Relaxed structures: R-3m PtCoO2(01-12) on F-43m BP(111)B

4 cells of PtCoO2(01-12) on 8 of BP(111)B, with [01-1-1] along [10-1]; the film is strained by +4.0% and −1.5% in the plane and −0.8% along its normal. The learned potential PET-MAD placed the film on the substrate, for up to three pairs of terminations. DFT then relaxed up to 6 Å on each side of the interface, with the rest of the substrate held and the rest of the film rigid, and the same atoms of each slab alone.

The strained slab of R-3m PtCoO2(01-12) alone (20 Co, 40 O and 20 Pt atoms), relaxed in r2SCAN+rVV10:
80
Lattice="6.4021 0 0 0 11.0887 0 0 0 24" pbc="T T F"
O 4.156 1.155 6.915
O 4.156 3.927 6.915
O 4.156 6.699 6.915
O 4.156 9.471 6.915
Pt 6.083 1.156 7.413
Co 3.033 2.541 7.389
Pt 6.083 3.928 7.413
Co 3.033 5.313 7.389
Pt 6.083 6.7 7.413
Co 3.033 8.085 7.389
Pt 6.083 9.473 7.413
Co 3.033 10.857 7.389
O 1.725 1.155 7.8
O 1.725 3.927 7.8
O 1.725 6.699 7.8
O 1.725 9.471 7.8
O 3.373 2.541 9.205
O 3.373 5.313 9.205
O 3.373 8.085 9.205
O 3.373 10.858 9.205
Co 2.15 1.155 9.654
Pt 5.352 2.542 9.701
Co 2.15 3.927 9.654
Pt 5.352 5.314 9.701
Co 2.15 6.699 9.654
Pt 5.352 8.086 9.701
Co 2.15 9.472 9.654
Pt 5.352 10.858 9.701
O 0.932 2.541 10.165
O 0.932 5.313 10.165
O 0.932 8.085 10.165
O 0.932 10.858 10.165
O 2.612 1.155 11.508
O 2.612 3.927 11.508
O 2.612 6.699 11.508
O 2.612 9.472 11.508
Pt 4.597 1.155 11.998
Co 1.397 2.541 12.001
Pt 4.597 3.927 11.998
Co 1.397 5.313 12.001
Pt 4.597 6.699 11.998
Co 1.397 8.085 12.001
Pt 4.597 9.471 11.998
Co 1.397 10.858 12.001
O 0.193 1.154 12.496
O 0.193 3.926 12.496
O 0.193 6.699 12.496
O 0.193 9.471 12.496
O 1.872 2.54 13.823
O 1.872 5.312 13.823
O 1.872 8.084 13.823
O 1.872 10.856 13.823
Co 0.67 1.153 14.334
Pt 3.863 2.539 14.276
Co 0.67 3.925 14.334
Pt 3.863 5.312 14.276
Co 0.67 6.697 14.334
Pt 3.863 8.084 14.276
Co 0.67 9.469 14.334
Pt 3.863 10.856 14.276
O 5.864 2.539 14.793
O 5.864 5.311 14.793
O 5.864 8.083 14.793
O 5.864 10.855 14.793
O 1.11 1.153 16.208
O 1.11 3.925 16.208
O 1.11 6.697 16.208
O 1.11 9.469 16.208
Pt 3.142 1.155 16.562
Co 6.199 2.538 16.6
Pt 3.142 3.927 16.562
Co 6.199 5.31 16.6
Pt 3.142 6.699 16.562
Co 6.199 8.082 16.6
Pt 3.142 9.472 16.562
Co 6.199 10.854 16.6
O 5.064 1.151 17.061
O 5.064 3.924 17.061
O 5.064 6.696 17.061
O 5.064 9.468 17.061

The interface (72 B, 20 Co, 40 O, 72 P and 20 Pt atoms), relaxed in r2SCAN+rVV10:
224
Lattice="6.4021 0 0 0 11.0887 0 0 0 50.4" pbc="T T F"
P 1.602 4.63 7.686
P 4.803 10.175 7.686
B 4.812 0.741 9.057
B 0.168 3.811 9.059
B 3.041 3.795 9.059
B 1.611 6.285 9.057
B 6.242 9.34 9.059
B 3.369 9.355 9.059
B 1.608 0.942 9.337
B 4.809 6.486 9.337
P 3.224 1.863 9.541
P 6.396 1.873 9.543
P 4.806 4.618 9.535
P 0.023 7.407 9.541
P 3.195 7.417 9.543
P 1.604 10.162 9.535
P 1.609 4.624 10.056
P 4.81 10.168 10.056
B 6.396 1.842 11.646
B 3.206 1.867 11.644
B 4.808 4.613 11.631
B 0.005 7.411 11.644
B 3.195 7.386 11.646
B 1.607 10.157 11.631
B 1.591 4.623 11.913
B 4.792 10.168 11.913
P 3.176 0.03 12.348
P 4.804 2.775 12.306
P 3.227 5.539 12.349
P 6.377 5.574 12.348
P 1.603 8.319 12.306
P 0.026 11.084 12.349
P 1.596 2.757 12.355
P 4.797 8.302 12.355
B 0 0 14.305
B 3.201 0 14.305
B 1.601 2.772 14.305
B 4.802 2.772 14.305
B 0 5.544 14.305
B 3.201 5.544 14.305
B 1.601 8.316 14.305
B 4.802 8.316 14.305
P 1.601 0.924 14.959
P 4.802 0.924 14.959
P 0 3.696 14.959
P 3.201 3.696 14.959
P 1.601 6.468 14.959
P 4.802 6.468 14.959
P 0 9.241 14.959
P 3.201 9.241 14.959
B 1.601 0.924 16.919
B 4.802 0.924 16.919
B 0 3.696 16.919
B 3.201 3.696 16.919
B 1.601 6.468 16.919
B 4.802 6.468 16.919
B 0 9.241 16.919
B 3.201 9.241 16.919
P 0 1.848 17.572
P 3.201 1.848 17.572
P 1.601 4.62 17.572
P 4.802 4.62 17.572
P 0 7.393 17.572
P 3.201 7.393 17.572
P 1.601 10.165 17.572
P 4.802 10.165 17.572
B 0 1.848 19.533
B 3.201 1.848 19.533
B 1.601 4.62 19.533
B 4.802 4.62 19.533
B 0 7.393 19.533
B 3.201 7.393 19.533
B 1.601 10.165 19.533
B 4.802 10.165 19.533
P 0 0 20.186
P 3.201 0 20.186
P 1.601 2.772 20.186
P 4.802 2.772 20.186
P 0 5.544 20.186
P 3.201 5.544 20.186
P 1.601 8.316 20.186
P 4.802 8.316 20.186
B 0 0 22.146
B 3.201 0 22.146
B 1.601 2.772 22.146
B 4.802 2.772 22.146
B 0 5.544 22.146
B 3.201 5.544 22.146
B 1.601 8.316 22.146
B 4.802 8.316 22.146
P 1.601 0.924 22.8
P 4.802 0.924 22.8
P 0 3.696 22.8
P 3.201 3.696 22.8
P 1.601 6.468 22.8
P 4.802 6.468 22.8
P 0 9.241 22.8
P 3.201 9.241 22.8
B 1.601 0.924 24.76
B 4.802 0.924 24.76
B 0 3.696 24.76
B 3.201 3.696 24.76
B 1.601 6.468 24.76
B 4.802 6.468 24.76
B 0 9.241 24.76
B 3.201 9.241 24.76
P 0 1.848 25.413
P 3.201 1.848 25.413
P 1.601 4.62 25.413
P 4.802 4.62 25.413
P 0 7.393 25.413
P 3.201 7.393 25.413
P 1.601 10.165 25.413
P 4.802 10.165 25.413
B 3.21 1.851 27.285
B 6.395 7.399 27.299
B 6.381 1.857 27.416
B 1.608 4.615 27.4
B 4.817 4.62 27.434
B 3.193 7.385 27.419
B 1.59 10.167 27.39
B 4.807 10.151 27.422
P 0.003 0.013 28.044
P 3.193 0.027 27.983
P 1.626 2.738 27.995
P 3.206 5.532 28.046
P 0.033 5.594 28.045
P 1.56 8.312 28.026
P 4.748 2.758 28.111
P 4.821 8.277 28.082
B 3.174 0.59 29.816
B 2.135 2.41 29.823
B 0.096 6.202 29.913
B 1.063 8.02 29.894
B 6.39 0.028 29.989
B 4.111 2.397 30.014
B 3.221 5.502 29.983
B 5.348 7.922 29.991
P 6.401 9.345 30.715
P 4.765 0.738 30.782
P 1.59 0.862 30.79
P 4.83 6.204 30.804
P 1.781 6.52 30.808
P 2.919 3.767 30.861
O 6.332 9.735 32.362
O 6.326 4.282 32.531
O 6.269 1.587 32.629
O 6.306 7.131 32.658
Co 5.061 0.21 32.911
Co 5.151 5.728 32.95
Pt 1.906 4.252 33.009
Co 5.076 8.434 33.041
Pt 1.921 9.808 33.024
Pt 1.803 1.464 33.058
Co 5.168 2.967 33.059
Pt 1.846 7.074 33.074
O 3.872 9.86 33.445
O 3.862 1.529 33.484
O 3.914 4.336 33.495
O 3.879 7.066 33.51
O 5.548 0.111 34.847
O 5.555 2.902 34.858
O 5.569 5.659 34.873
O 5.55 8.459 34.859
Co 4.337 1.504 35.322
Pt 1.152 2.891 35.337
Co 4.351 4.295 35.334
Co 4.349 7.051 35.341
Pt 1.145 8.43 35.349
Co 4.332 9.838 35.32
Pt 1.111 0.117 35.39
Pt 1.136 5.641 35.367
O 3.115 0.126 35.835
O 3.129 2.897 35.825
O 3.134 5.664 35.832
O 3.127 8.435 35.829
O 4.806 1.506 37.166
O 4.806 4.277 37.176
O 4.808 7.052 37.177
O 4.803 9.823 37.164
Co 3.589 0.12 37.666
Pt 0.387 1.506 37.664
Co 3.589 2.892 37.666
Pt 0.387 4.278 37.664
Co 3.589 5.664 37.666
Pt 0.387 7.05 37.664
Co 3.589 8.436 37.666
Pt 0.387 9.822 37.664
O 2.385 1.505 38.161
O 2.385 4.277 38.161
O 2.385 7.049 38.161
O 2.385 9.822 38.161
O 4.064 0.119 39.489
O 4.064 2.891 39.489
O 4.064 5.663 39.489
O 4.064 8.435 39.489
Pt 6.055 0.118 39.941
Pt 6.055 2.89 39.941
Pt 6.055 5.662 39.941
Pt 6.055 8.435 39.941
Co 2.862 1.504 39.999
Co 2.862 4.276 39.999
Co 2.862 7.048 39.999
Co 2.862 9.82 39.999
O 1.654 0.118 40.458
O 1.654 2.89 40.458
O 1.654 5.662 40.458
O 1.654 8.434 40.458
O 3.302 1.504 41.874
O 3.302 4.276 41.874
O 3.302 7.048 41.874
O 3.302 9.82 41.874
Pt 5.334 1.506 42.227
Pt 5.334 4.278 42.227
Pt 5.334 7.05 42.227
Pt 5.334 9.822 42.227
Co 1.989 0.117 42.266
Co 1.989 2.889 42.266
Co 1.989 5.661 42.266
Co 1.989 8.433 42.266
O 0.855 1.502 42.726
O 0.855 4.275 42.726
O 0.855 7.047 42.726
O 0.855 9.819 42.726
